Relaxed structures from a DFT study of the Si-terminated fluorite CoSi2(111) / 3.3 N atoms per nm² / Si-terminated fluorite CoSi2(111) junction

They can include metastable forms and reference structures, such as a clean host or a free molecule. Learned potentials proposed many of the starting structures, and made any amorphous part.

The stack (Co40N2Si80), relaxed in r2SCAN under constraints:
122
Lattice="6.5102 0 0 -3.2551 9.3966 0 0 0 37" pbc="T T F"
Si 2.17 0 6.5
Si 5.425 1.879 6.5
Si 2.17 3.759 6.5
Si -1.085 5.638 6.5
Si 2.17 7.517 6.5
Co 0 0 7.267
Co 3.255 1.879 7.267
Co 0 3.759 7.267
Co 3.255 5.638 7.267
Co 0 7.517 7.267
Si 4.34 0 8.034
Si 1.085 1.879 8.034
Si 4.34 3.759 8.034
Si 1.085 5.638 8.034
Si -2.17 7.517 8.034
Si 0 0 9.569
Si 3.255 1.879 9.569
Si 0 3.759 9.569
Si 3.255 5.638 9.569
Si 0 7.517 9.569
Co 4.34 0 10.336
Co 1.085 1.879 10.336
Co 4.34 3.759 10.336
Co 1.085 5.638 10.336
Co -2.17 7.517 10.336
Si 2.17 0 11.103
Si 5.425 1.879 11.103
Si 2.17 3.759 11.103
Si -1.085 5.638 11.103
Si 2.17 7.517 11.103
Si 1.013 1.855 12.57
Si 4.348 3.78 12.612
Si 1.08 5.64 12.617
Si -2.146 7.547 12.64
Si 1.107 9.372 12.626
Co 2.117 3.721 13.405
Co -1.093 5.657 13.419
Co 2.171 7.498 13.389
Co 2.189 0.022 13.496
Co 5.434 1.889 13.614
Si 3.261 1.882 13.875
Si -0.035 3.83 14.139
Si 3.25 5.64 14.091
Si 0.05 7.52 14.187
Si 3.244 9.308 14.192
Co 1.201 1.815 14.982
Si 2.129 3.855 15.61
Si -0.829 5.673 15.716
Si 2.408 7.458 15.698
Si 4.895 2.323 15.787
Si 2.655 0.121 15.871
N 3.647 3.558 16.31
Co 3.503 5.595 16.442
Co 0.138 3.644 16.504
Co 0.262 7.478 16.517
Co -2.824 9.262 16.472
N 3.997 1.132 16.846
Si 1.306 5.574 17.301
Si -1.891 7.411 17.329
Si 1.043 1.799 17.351
Si 1.594 9.072 17.403
Si 4.756 4.038 17.544
Si 3.617 1.713 18.771
Si 0.327 3.669 18.9
Si 3.497 5.606 18.888
Si 0.279 7.424 18.863
Si -2.915 9.277 18.86
Co 1.459 1.785 19.509
Co 4.617 3.636 19.626
Co 1.358 5.545 19.605
Co -1.869 7.418 19.622
Co 1.437 9.275 19.636
Si 5.764 1.777 20.384
Si 2.467 3.672 20.408
Si -0.803 5.54 20.423
Si 2.472 7.402 20.43
Si -0.742 9.297 20.385
Si 1.407 1.78 21.884
Si 4.642 3.657 21.938
Si 1.382 5.541 21.93
Si -1.865 7.423 21.937
Si 1.398 9.297 21.939
Co 5.751 1.781 22.674
Co 2.466 3.659 22.691
Co -0.787 5.537 22.699
Co 2.475 7.414 22.703
Co -0.777 9.306 22.682
Si 3.57 1.784 23.445
Si 0.303 3.66 23.453
Si 3.554 5.534 23.457
Si 0.299 7.422 23.455
Si -2.945 9.298 23.454
Si 5.732 1.789 24.992
Si 2.477 3.668 24.992
Si -0.778 5.547 24.992
Si 2.477 7.427 24.992
Si -0.778 9.306 24.992
Co 3.562 1.789 25.759
Co 0.307 3.668 25.759
Co 3.562 5.547 25.759
Co 0.307 7.427 25.759
Co -2.948 9.306 25.759
Si 1.392 1.789 26.527
Si 4.647 3.668 26.527
Si 1.392 5.547 26.527
Si -1.863 7.427 26.527
Si 1.392 9.306 26.527
Si 3.562 1.789 28.061
Si 0.307 3.668 28.061
Si 3.562 5.547 28.061
Si 0.307 7.427 28.061
Si -2.948 9.306 28.061
Co 1.392 1.789 28.828
Co 4.647 3.668 28.828
Co 1.392 5.547 28.828
Co -1.863 7.427 28.828
Co 1.392 9.306 28.828
Si 5.732 1.789 29.596
Si 2.477 3.668 29.596
Si -0.778 5.547 29.596
Si 2.477 7.427 29.596
Si -0.778 9.306 29.596

The stack (Co40N2Si80), relaxed in r2SCAN under constraints:
122
Lattice="6.5102 0 0 -3.2551 9.3966 0 0 0 37" pbc="T T F"
Si 2.17 0 6.5
Si 5.425 1.879 6.5
Si 2.17 3.759 6.5
Si -1.085 5.638 6.5
Si 2.17 7.517 6.5
Co 0 0 7.267
Co 3.255 1.879 7.267
Co 0 3.759 7.267
Co 3.255 5.638 7.267
Co 0 7.517 7.267
Si 4.34 0 8.034
Si 1.085 1.879 8.034
Si 4.34 3.759 8.034
Si 1.085 5.638 8.034
Si -2.17 7.517 8.034
Si 0 0 9.569
Si 3.255 1.879 9.569
Si 0 3.759 9.569
Si 3.255 5.638 9.569
Si 0 7.517 9.569
Co 4.34 0 10.336
Co 1.085 1.879 10.336
Co 4.34 3.759 10.336
Co 1.085 5.638 10.336
Co -2.17 7.517 10.336
Si 2.17 0 11.103
Si 5.425 1.879 11.103
Si 2.17 3.759 11.103
Si -1.085 5.638 11.103
Si 2.17 7.517 11.103
Si 4.342 0.003 12.64
Si 1.087 1.88 12.639
Si 4.346 3.767 12.646
Si 1.084 5.649 12.641
Si -2.174 7.515 12.639
Co 5.432 1.881 13.407
Co 2.171 3.768 13.398
Co -1.08 5.646 13.419
Co 2.168 7.525 13.415
Co -1.092 9.388 13.398
Si 3.249 1.874 14.121
Si 0 3.763 14.166
Si 3.252 5.649 14.155
Si 0.006 7.529 14.184
Si -3.253 9.393 14.181
Si 5.439 1.852 15.686
Si 2.123 3.777 15.681
Si -1.055 5.69 15.707
Si 2.157 7.526 15.723
Si -1.11 9.377 15.694
Co 3.227 1.853 16.408
Co 6.504 0.002 16.513
Co -0.004 3.78 16.513
Co 3.275 5.662 16.471
Co -0.001 7.548 16.516
Si 4.295 3.746 16.897
Si 1.11 1.88 17.233
Si 4.337 0.053 17.284
Si 1.122 5.678 17.283
Si -2.155 7.514 17.299
Si 3.227 2.022 18.741
Si -0.421 3.475 18.668
N 4.209 3.655 18.726
Si 3.412 5.419 18.784
Si 0.046 7.629 18.821
Si -3.221 9.372 18.8
Co 4.299 0.189 19.611
Co 1.085 1.887 19.571
Co 1.39 5.91 19.613
Co -2.151 7.417 19.638
N -0.005 4.557 19.939
Si 2.162 0.049 20.397
Si 2.188 7.796 20.41
Si 5.553 1.738 20.508
Si 1.62 3.874 20.489
Si -0.889 5.904 20.569
Co 3.311 5.71 21.254
Si 4.316 0.126 21.988
Si 1.099 1.99 22.006
Si -2.142 7.753 22.022
Si 4.341 3.88 22.146
Si 1.046 5.899 22.141
Co 2.19 0.181 22.743
Co 5.416 2.035 22.699
Co 2.121 3.968 22.691
Co 2.218 7.68 22.725
Co -1.133 5.823 22.766
Si 3.233 2.063 23.545
Si -0.001 0.179 23.553
Si -0.014 3.919 23.564
Si 3.247 5.811 23.63
Si 0.004 7.707 23.569
Si 2.164 0.174 25.077
Si 5.419 2.054 25.077
Si 2.164 3.933 25.077
Si -1.091 5.812 25.077
Si 2.164 7.692 25.077
Co -0.006 0.174 25.844
Co 3.249 2.054 25.844
Co -0.006 3.933 25.844
Co 3.249 5.812 25.844
Co -0.006 7.692 25.844
Si 4.334 0.174 26.611
Si 1.079 2.054 26.611
Si 4.334 3.933 26.611
Si 1.079 5.812 26.611
Si -2.176 7.692 26.611
Si -0.006 0.174 28.146
Si 3.249 2.054 28.146
Si -0.006 3.933 28.146
Si 3.249 5.812 28.146
Si -0.006 7.692 28.146
Co 4.334 0.174 28.913
Co 1.079 2.054 28.913
Co 4.334 3.933 28.913
Co 1.079 5.812 28.913
Co -2.176 7.692 28.913
Si 2.164 0.174 29.68
Si 5.419 2.054 29.68
Si 2.164 3.933 29.68
Si -1.091 5.812 29.68
Si 2.164 7.692 29.68

The stack (Co40N2Si80), relaxed in r2SCAN under constraints:
122
Lattice="6.5102 0 0 -3.2551 9.3966 0 0 0 37" pbc="T T F"
Si 2.17 0 6.5
Si 5.425 1.879 6.5
Si 2.17 3.759 6.5
Si -1.085 5.638 6.5
Si 2.17 7.517 6.5
Co 0 0 7.267
Co 3.255 1.879 7.267
Co 0 3.759 7.267
Co 3.255 5.638 7.267
Co 0 7.517 7.267
Si 4.34 0 8.034
Si 1.085 1.879 8.034
Si 4.34 3.759 8.034
Si 1.085 5.638 8.034
Si -2.17 7.517 8.034
Si 0 0 9.569
Si 3.255 1.879 9.569
Si 0 3.759 9.569
Si 3.255 5.638 9.569
Si 0 7.517 9.569
Co 4.34 0 10.336
Co 1.085 1.879 10.336
Co 4.34 3.759 10.336
Co 1.085 5.638 10.336
Co -2.17 7.517 10.336
Si 2.17 0 11.103
Si 5.425 1.879 11.103
Si 2.17 3.759 11.103
Si -1.085 5.638 11.103
Si 2.17 7.517 11.103
Si 4.342 0.002 12.636
Si 1.093 1.882 12.635
Si 4.342 3.764 12.638
Si 1.07 5.646 12.637
Si -2.169 7.53 12.627
Co 5.432 1.878 13.412
Co 2.164 3.772 13.409
Co -1.097 5.659 13.428
Co 2.177 7.513 13.4
Co -1.088 9.394 13.429
Si 3.255 1.881 14.143
Si -0.013 3.761 14.147
Si 0.005 0.003 14.174
Si 3.248 5.641 14.175
Si 0.009 7.534 14.174
Si 2.195 7.532 15.617
Si 2.178 0.01 15.713
Si 5.439 1.84 15.682
Si 2.108 3.764 15.657
Si -1.092 5.705 15.681
Co 3.231 1.939 16.468
Co -0.056 3.775 16.505
Co 0.089 7.547 16.55
Co 3.243 5.675 16.598
Co 3.242 9.346 16.555
Si 4.3 3.785 16.966
Si 1.047 5.604 17.079
Si 4.328 0.118 17.247
Si 1.102 1.87 17.236
Si -2.067 7.539 17.242
Co 2.152 7.429 18.097
Si -0.256 3.431 18.683
Si 3.373 1.882 18.761
Si -0.072 7.658 18.823
Si 0.141 0.072 18.861
Si 3.223 5.535 18.878
N 4.698 2.903 19.351
Co 1.259 1.927 19.572
Co -2.166 7.436 19.592
Co 1.181 9.32 19.59
N 0.208 4.7 19.757
Si 1.77 4.021 20.332
Si 2.271 0.078 20.397
Si 5.579 1.749 20.432
Si -0.823 5.867 20.492
Si 2.215 7.587 20.463
Co 3.364 5.664 21.145
Si 1.184 2.038 21.931
Si 4.405 0.126 21.957
Si -2.082 7.769 21.997
Si 4.417 3.862 22.146
Si 1.088 5.862 22.205
Co 2.206 3.985 22.63
Co 2.267 0.192 22.707
Co 5.498 2.024 22.663
Co -1.085 5.823 22.695
Co 2.273 7.64 22.712
Si 0.077 0.169 23.514
Si 3.3 2.062 23.513
Si 0.063 3.894 23.536
Si 3.327 5.8 23.617
Si 0.057 7.711 23.554
Si 2.235 0.173 25.048
Si 5.49 2.052 25.048
Si 2.235 3.931 25.048
Si -1.02 5.811 25.048
Si 2.235 7.69 25.048
Co 0.065 0.173 25.815
Co 3.32 2.052 25.815
Co 0.065 3.931 25.815
Co 3.32 5.811 25.815
Co 0.065 7.69 25.815
Si 4.405 0.173 26.582
Si 1.15 2.052 26.582
Si 4.405 3.931 26.582
Si 1.15 5.811 26.582
Si -2.105 7.69 26.582
Si 0.065 0.173 28.117
Si 3.32 2.052 28.117
Si 0.065 3.931 28.117
Si 3.32 5.811 28.117
Si 0.065 7.69 28.117
Co 4.405 0.173 28.884
Co 1.15 2.052 28.884
Co 4.405 3.931 28.884
Co 1.15 5.811 28.884
Co -2.105 7.69 28.884
Si 2.235 0.173 29.651
Si 5.49 2.052 29.651
Si 2.235 3.931 29.651
Si -1.02 5.811 29.651
Si 2.235 7.69 29.651

The stack (Co40N2Si80), relaxed in r2SCAN under constraints:
122
Lattice="6.5102 0 0 -3.2551 9.3966 0 0 0 37" pbc="T T F"
Si 2.17 0 6.5
Si 5.425 1.879 6.5
Si 2.17 3.759 6.5
Si -1.085 5.638 6.5
Si 2.17 7.517 6.5
Co 0 0 7.267
Co 3.255 1.879 7.267
Co 0 3.759 7.267
Co 3.255 5.638 7.267
Co 0 7.517 7.267
Si 4.34 0 8.034
Si 1.085 1.879 8.034
Si 4.34 3.759 8.034
Si 1.085 5.638 8.034
Si -2.17 7.517 8.034
Si 0 0 9.569
Si 3.255 1.879 9.569
Si 0 3.759 9.569
Si 3.255 5.638 9.569
Si 0 7.517 9.569
Co 4.34 0 10.336
Co 1.085 1.879 10.336
Co 4.34 3.759 10.336
Co 1.085 5.638 10.336
Co -2.17 7.517 10.336
Si 2.17 0 11.103
Si 5.425 1.879 11.103
Si 2.17 3.759 11.103
Si -1.085 5.638 11.103
Si 2.17 7.517 11.103
Si 1.053 1.861 12.547
Si 4.34 3.782 12.611
Si 1.077 5.642 12.634
Si -2.159 7.538 12.643
Si 1.103 9.36 12.626
Co 2.184 0.042 13.449
Co 2.118 3.737 13.434
Co -1.113 5.655 13.424
Co 2.163 7.501 13.444
Co 5.462 1.867 13.478
Si 3.3 1.915 13.92
Si -0.072 3.818 14.157
Si 3.256 5.63 14.181
Si 0.014 7.473 14.225
Si 3.266 9.287 14.204
Co 1.167 1.874 14.935
Si 5.347 1.69 15.712
Si 2.036 3.903 15.663
Si -0.711 9.358 15.696
Si -1.067 5.526 15.763
Si 2.325 7.441 15.768
N 4.049 0.674 16.228
Co -0.087 3.511 16.525
Co 3.275 5.514 16.531
Co 0.432 0.008 16.558
Co 0.102 7.305 16.581
Si 4.25 3.676 17.439
Si 1.099 5.448 17.388
Si -2.052 7.366 17.361
Si 1.434 9.013 17.439
Si 1.315 1.94 17.465
N 2.991 2.441 17.666
Si 0.056 3.615 18.919
Si 3.341 5.533 18.899
Si 0.083 7.386 18.907
Si -3.079 9.323 18.907
Si 3.346 1.81 19.246
Co 1.176 5.503 19.667
Co -2.083 7.409 19.666
Co 1.207 9.285 19.657
Co 1.138 1.755 19.814
Co 4.477 3.721 19.803
Si 5.513 1.787 20.516
Si 2.257 3.676 20.535
Si -0.969 5.581 20.504
Si 2.264 7.393 20.471
Si -0.983 9.258 20.487
Si 1.18 5.543 22.011
Si -2.08 7.42 22.005
Si 1.19 9.291 22.007
Si 1.175 1.785 22.091
Si 4.43 3.673 22.083
Co 5.508 1.776 22.804
Co 2.256 3.672 22.815
Co -0.986 5.558 22.794
Co 2.264 7.415 22.776
Co -0.981 9.289 22.779
Si 3.341 1.778 23.561
Si 0.084 3.67 23.569
Si 3.35 5.552 23.564
Si 0.101 7.423 23.56
Si -3.157 9.29 23.559
Si 5.522 1.79 25.098
Si 2.267 3.669 25.098
Si -0.988 5.549 25.098
Si 2.267 7.428 25.098
Si -0.988 9.307 25.098
Co 3.352 1.79 25.866
Co 0.097 3.669 25.866
Co 3.352 5.549 25.866
Co 0.097 7.428 25.866
Co -3.158 9.307 25.866
Si 1.182 1.79 26.633
Si 4.437 3.669 26.633
Si 1.182 5.549 26.633
Si -2.073 7.428 26.633
Si 1.182 9.307 26.633
Si 3.352 1.79 28.167
Si 0.097 3.669 28.167
Si 3.352 5.549 28.167
Si 0.097 7.428 28.167
Si -3.158 9.307 28.167
Co 1.182 1.79 28.935
Co 4.437 3.669 28.935
Co 1.182 5.549 28.935
Co -2.073 7.428 28.935
Co 1.182 9.307 28.935
Si 5.522 1.79 29.702
Si 2.267 3.669 29.702
Si -0.988 5.549 29.702
Si 2.267 7.428 29.702
Si -0.988 9.307 29.702

The stack (Co40N2Si80), relaxed in r2SCAN under constraints:
122
Lattice="6.5102 0 0 -3.2551 9.3966 0 0 0 37" pbc="T T F"
Si 2.17 0 6.5
Si 5.425 1.879 6.5
Si 2.17 3.759 6.5
Si -1.085 5.638 6.5
Si 2.17 7.517 6.5
Co 0 0 7.267
Co 3.255 1.879 7.267
Co 0 3.759 7.267
Co 3.255 5.638 7.267
Co 0 7.517 7.267
Si 4.34 0 8.034
Si 1.085 1.879 8.034
Si 4.34 3.759 8.034
Si 1.085 5.638 8.034
Si -2.17 7.517 8.034
Si 0 0 9.569
Si 3.255 1.879 9.569
Si 0 3.759 9.569
Si 3.255 5.638 9.569
Si 0 7.517 9.569
Co 4.34 0 10.336
Co 1.085 1.879 10.336
Co 4.34 3.759 10.336
Co 1.085 5.638 10.336
Co -2.17 7.517 10.336
Si 2.17 0 11.103
Si 5.425 1.879 11.103
Si 2.17 3.759 11.103
Si -1.085 5.638 11.103
Si 2.17 7.517 11.103
Si 1.036 1.904 12.558
Si 4.352 3.781 12.625
Si 1.106 5.603 12.641
Si -2.182 7.522 12.621
Si 1.082 9.394 12.62
Co 2.119 0.044 13.403
Co -1.095 5.662 13.399
Co 2.14 7.5 13.401
Co 2.196 3.715 13.5
Co 5.446 1.905 13.59
Si 3.298 1.855 13.978
Si -0.008 7.516 14.131
Si 3.18 9.33 14.12
Si -0.002 3.871 14.175
Si 3.278 5.647 14.188
Co 1.166 1.922 14.953
Si -1.192 9.263 15.58
Si -0.917 5.68 15.702
Si 2.29 7.503 15.714
Si 5.295 1.96 15.878
Si 2.524 3.666 15.877
Co 0.057 0.114 16.444
Co 0.267 3.765 16.469
Co 3.422 5.692 16.501
Co 0.119 7.522 16.518
N 3.336 0.144 16.568
N 3.864 2.644 16.884
Si 1.266 5.693 17.299
Si -2.075 7.575 17.291
Si 1.036 1.898 17.352
Si 4.732 4.108 17.427
Si 1.428 9.237 17.463
Si 3.554 2.033 18.754
Si 0.272 0.076 18.873
Si 0.269 3.854 18.856
Si 3.464 5.739 18.856
Si 0.223 7.553 18.881
Co 1.407 1.964 19.507
Co 4.593 0.124 19.602
Co 4.631 3.887 19.647
Co 1.329 5.716 19.613
Co -1.944 7.615 19.589
Si 2.432 0.085 20.383
Si 5.712 1.986 20.375
Si 2.455 3.849 20.378
Si -0.834 5.764 20.415
Si 2.397 7.609 20.405
Si 4.596 0.108 21.919
Si 1.355 1.979 21.874
Si 4.598 3.862 21.94
Si 1.337 5.734 21.927
Si -1.924 7.622 21.914
Co 2.42 0.103 22.674
Co 5.701 1.983 22.667
Co 2.423 3.852 22.675
Co -0.834 5.749 22.692
Co 2.418 7.621 22.682
Si 0.255 0.101 23.438
Si 3.519 1.977 23.433
Si 0.256 3.864 23.443
Si 3.502 5.738 23.444
Si 0.251 7.626 23.444
Si 2.425 0.108 24.98
Si 5.68 1.987 24.98
Si 2.425 3.866 24.98
Si -0.83 5.746 24.98
Si 2.425 7.625 24.98
Co 0.255 0.108 25.747
Co 3.51 1.987 25.747
Co 0.255 3.866 25.747
Co 3.51 5.746 25.747
Co 0.255 7.625 25.747
Si 4.595 0.108 26.514
Si 1.34 1.987 26.514
Si 4.595 3.866 26.514
Si 1.34 5.746 26.514
Si -1.915 7.625 26.514
Si 0.255 0.108 28.049
Si 3.51 1.987 28.049
Si 0.255 3.866 28.049
Si 3.51 5.746 28.049
Si 0.255 7.625 28.049
Co 4.595 0.108 28.816
Co 1.34 1.987 28.816
Co 4.595 3.866 28.816
Co 1.34 5.746 28.816
Co -1.915 7.625 28.816
Si 2.425 0.108 29.583
Si 5.68 1.987 29.583
Si 2.425 3.866 29.583
Si -0.83 5.746 29.583
Si 2.425 7.625 29.583

The stack (Co40N2Si80), relaxed in r2SCAN under constraints:
122
Lattice="6.5102 0 0 -3.2551 9.3966 0 0 0 37" pbc="T T F"
Si 2.17 0 6.5
Si 5.425 1.879 6.5
Si 2.17 3.759 6.5
Si -1.085 5.638 6.5
Si 2.17 7.517 6.5
Co 0 0 7.267
Co 3.255 1.879 7.267
Co 0 3.759 7.267
Co 3.255 5.638 7.267
Co 0 7.517 7.267
Si 4.34 0 8.034
Si 1.085 1.879 8.034
Si 4.34 3.759 8.034
Si 1.085 5.638 8.034
Si -2.17 7.517 8.034
Si 0 0 9.569
Si 3.255 1.879 9.569
Si 0 3.759 9.569
Si 3.255 5.638 9.569
Si 0 7.517 9.569
Co 4.34 0 10.336
Co 1.085 1.879 10.336
Co 4.34 3.759 10.336
Co 1.085 5.638 10.336
Co -2.17 7.517 10.336
Si 2.17 0 11.103
Si 5.425 1.879 11.103
Si 2.17 3.759 11.103
Si -1.085 5.638 11.103
Si 2.17 7.517 11.103
Si 1.07 1.876 12.545
Si 4.331 3.754 12.632
Si 1.078 5.612 12.621
Si -2.183 7.538 12.625
Si 4.351 0.036 12.655
Co 2.154 0.027 13.429
Co 2.156 3.685 13.425
Co -1.123 5.658 13.386
Co 2.129 7.478 13.405
Co 5.49 1.971 13.61
Si 3.198 9.3 14.14
Si 3.329 1.881 14.156
Si 0.042 3.915 14.187
Si 3.247 5.624 14.152
Si -0.016 7.54 14.163
Co 1.119 1.79 14.876
Si 2.121 3.917 15.663
Si -1.018 5.774 15.654
Si 2.191 7.488 15.719
Si -1.112 9.323 15.752
Si 5.243 1.864 15.901
N 0.461 4.697 15.867
Co 6.451 0.026 16.438
Co 2.958 1.979 16.522
Co 3.403 5.582 16.513
Co 0.016 7.595 16.516
Si 1.153 5.761 17.202
Si 4.25 0.067 17.304
N -0.669 2.956 17.267
Si -2.192 7.551 17.287
Si 0.836 1.844 17.415
Si 4.162 3.669 17.448
Si 3.168 5.609 18.84
Si -0.11 7.51 18.811
Si 3.148 9.347 18.818
Si 3.107 1.85 18.872
Si -0.213 3.639 18.953
Co 0.923 5.537 19.44
Co -2.281 7.486 19.578
Co 0.989 9.378 19.581
Co 0.957 1.829 19.66
Co 4.156 3.739 19.702
Si 2.031 7.449 20.333
Si 5.28 1.841 20.42
Si 2.008 3.721 20.406
Si -1.219 5.616 20.377
Si -1.191 9.35 20.386
Si 0.944 5.598 21.846
Si -2.303 7.483 21.899
Si 0.951 9.355 21.907
Si 0.943 1.837 21.956
Si 4.195 3.726 21.977
Co 2.028 7.463 22.637
Co 5.281 1.835 22.695
Co 2.015 3.737 22.687
Co -1.207 5.614 22.67
Co -1.217 9.351 22.678
Si 3.106 1.843 23.447
Si -0.146 3.726 23.444
Si 3.125 5.609 23.439
Si -0.129 7.482 23.44
Si 3.113 9.34 23.437
Si 5.287 1.846 24.978
Si 2.032 3.725 24.978
Si -1.223 5.605 24.978
Si 2.032 7.484 24.978
Si -1.223 9.363 24.978
Co 3.117 1.846 25.746
Co -0.138 3.725 25.746
Co 3.117 5.605 25.746
Co -0.138 7.484 25.746
Co 3.117 9.363 25.746
Si 0.947 1.846 26.513
Si 4.202 3.725 26.513
Si 0.947 5.605 26.513
Si -2.308 7.484 26.513
Si 0.947 9.363 26.513
Si 3.117 1.846 28.047
Si -0.138 3.725 28.047
Si 3.117 5.605 28.047
Si -0.138 7.484 28.047
Si 3.117 9.363 28.047
Co 0.947 1.846 28.815
Co 4.202 3.725 28.815
Co 0.947 5.605 28.815
Co -2.308 7.484 28.815
Co 0.947 9.363 28.815
Si 5.287 1.846 29.582
Si 2.032 3.725 29.582
Si -1.223 5.605 29.582
Si 2.032 7.484 29.582
Si -1.223 9.363 29.582

The stack (Co40N2Si80), relaxed in r2SCAN under constraints:
122
Lattice="6.5102 0 0 -3.2551 9.3966 0 0 0 37" pbc="T T F"
Si 2.17 0 6.5
Si 5.425 1.879 6.5
Si 2.17 3.759 6.5
Si -1.085 5.638 6.5
Si 2.17 7.517 6.5
Co 0 0 7.267
Co 3.255 1.879 7.267
Co 0 3.759 7.267
Co 3.255 5.638 7.267
Co 0 7.517 7.267
Si 4.34 0 8.034
Si 1.085 1.879 8.034
Si 4.34 3.759 8.034
Si 1.085 5.638 8.034
Si -2.17 7.517 8.034
Si 0 0 9.569
Si 3.255 1.879 9.569
Si 0 3.759 9.569
Si 3.255 5.638 9.569
Si 0 7.517 9.569
Co 4.34 0 10.336
Co 1.085 1.879 10.336
Co 4.34 3.759 10.336
Co 1.085 5.638 10.336
Co -2.17 7.517 10.336
Si 2.17 0 11.103
Si 5.425 1.879 11.103
Si 2.17 3.759 11.103
Si -1.085 5.638 11.103
Si 2.17 7.517 11.103
Si 1.1 1.88 12.632
Si 4.351 3.76 12.638
Si 1.063 5.64 12.64
Si -2.177 7.514 12.628
Si 1.085 9.389 12.635
Co 5.438 1.871 13.404
Co 2.179 3.775 13.407
Co -1.109 5.653 13.448
Co 2.17 7.507 13.403
Co -1.091 9.376 13.414
Si 3.255 1.87 14.107
Si -0.003 3.757 14.134
Si 3.242 5.643 14.206
Si 0.004 7.524 14.188
Si -3.251 9.389 14.168
Si 2.183 7.512 15.631
Si 5.444 1.833 15.669
Si 2.137 3.759 15.663
Si -1.102 5.684 15.715
Si -1.095 9.371 15.697
Co 3.217 1.88 16.398
Co -0.008 3.761 16.466
Co 3.246 9.338 16.538
Co 0.072 7.531 16.565
Co 3.222 5.666 16.677
Si 4.319 3.728 16.939
Si 1.053 5.599 17.098
Si 4.324 0.127 17.227
Si 1.107 1.868 17.206
Si -2.082 7.52 17.252
Co 2.099 7.56 18.106
Si 3.309 1.969 18.731
Si -0.282 3.512 18.667
Si 0.124 0.051 18.832
N 4.384 3.543 18.778
Si 3.465 5.215 18.936
Si -0.079 7.715 18.853
Co 4.4 0.103 19.575
Co 1.172 1.968 19.557
Co -2.206 7.387 19.571
N 0.184 4.74 19.774
Si 2.214 0.111 20.396
Si 1.726 4.068 20.366
Si 2.141 7.615 20.436
Si 5.638 1.709 20.483
Si -0.795 5.944 20.516
Co 3.319 5.695 21.168
Si 4.382 0.13 21.972
Si 1.18 2.061 21.953
Si -2.117 7.783 21.994
Si 4.391 3.893 22.135
Si 1.068 5.895 22.221
Co 5.477 2.048 22.646
Co 2.177 4.008 22.649
Co 2.242 0.209 22.697
Co -1.108 5.847 22.704
Co 2.251 7.672 22.71
Si 0.051 0.193 23.521
Si 3.281 2.083 23.518
Si 0.03 3.924 23.543
Si 3.301 5.828 23.621
Si 0.03 7.738 23.561
Si 2.209 0.192 25.051
Si 5.465 2.072 25.051
Si 2.209 3.951 25.051
Si -1.046 5.83 25.051
Si 2.209 7.71 25.051
Co 0.039 0.192 25.818
Co 3.294 2.072 25.818
Co 0.039 3.951 25.818
Co 3.294 5.83 25.818
Co 0.039 7.71 25.818
Si 4.38 0.192 26.585
Si 1.124 2.072 26.585
Si 4.38 3.951 26.585
Si 1.124 5.83 26.585
Si -2.131 7.71 26.585
Si 0.039 0.192 28.12
Si 3.294 2.072 28.12
Si 0.039 3.951 28.12
Si 3.294 5.83 28.12
Si 0.039 7.71 28.12
Co 4.38 0.192 28.887
Co 1.124 2.072 28.887
Co 4.38 3.951 28.887
Co 1.124 5.83 28.887
Co -2.131 7.71 28.887
Si 2.209 0.192 29.654
Si 5.465 2.072 29.654
Si 2.209 3.951 29.654
Si -1.046 5.83 29.654
Si 2.209 7.71 29.654
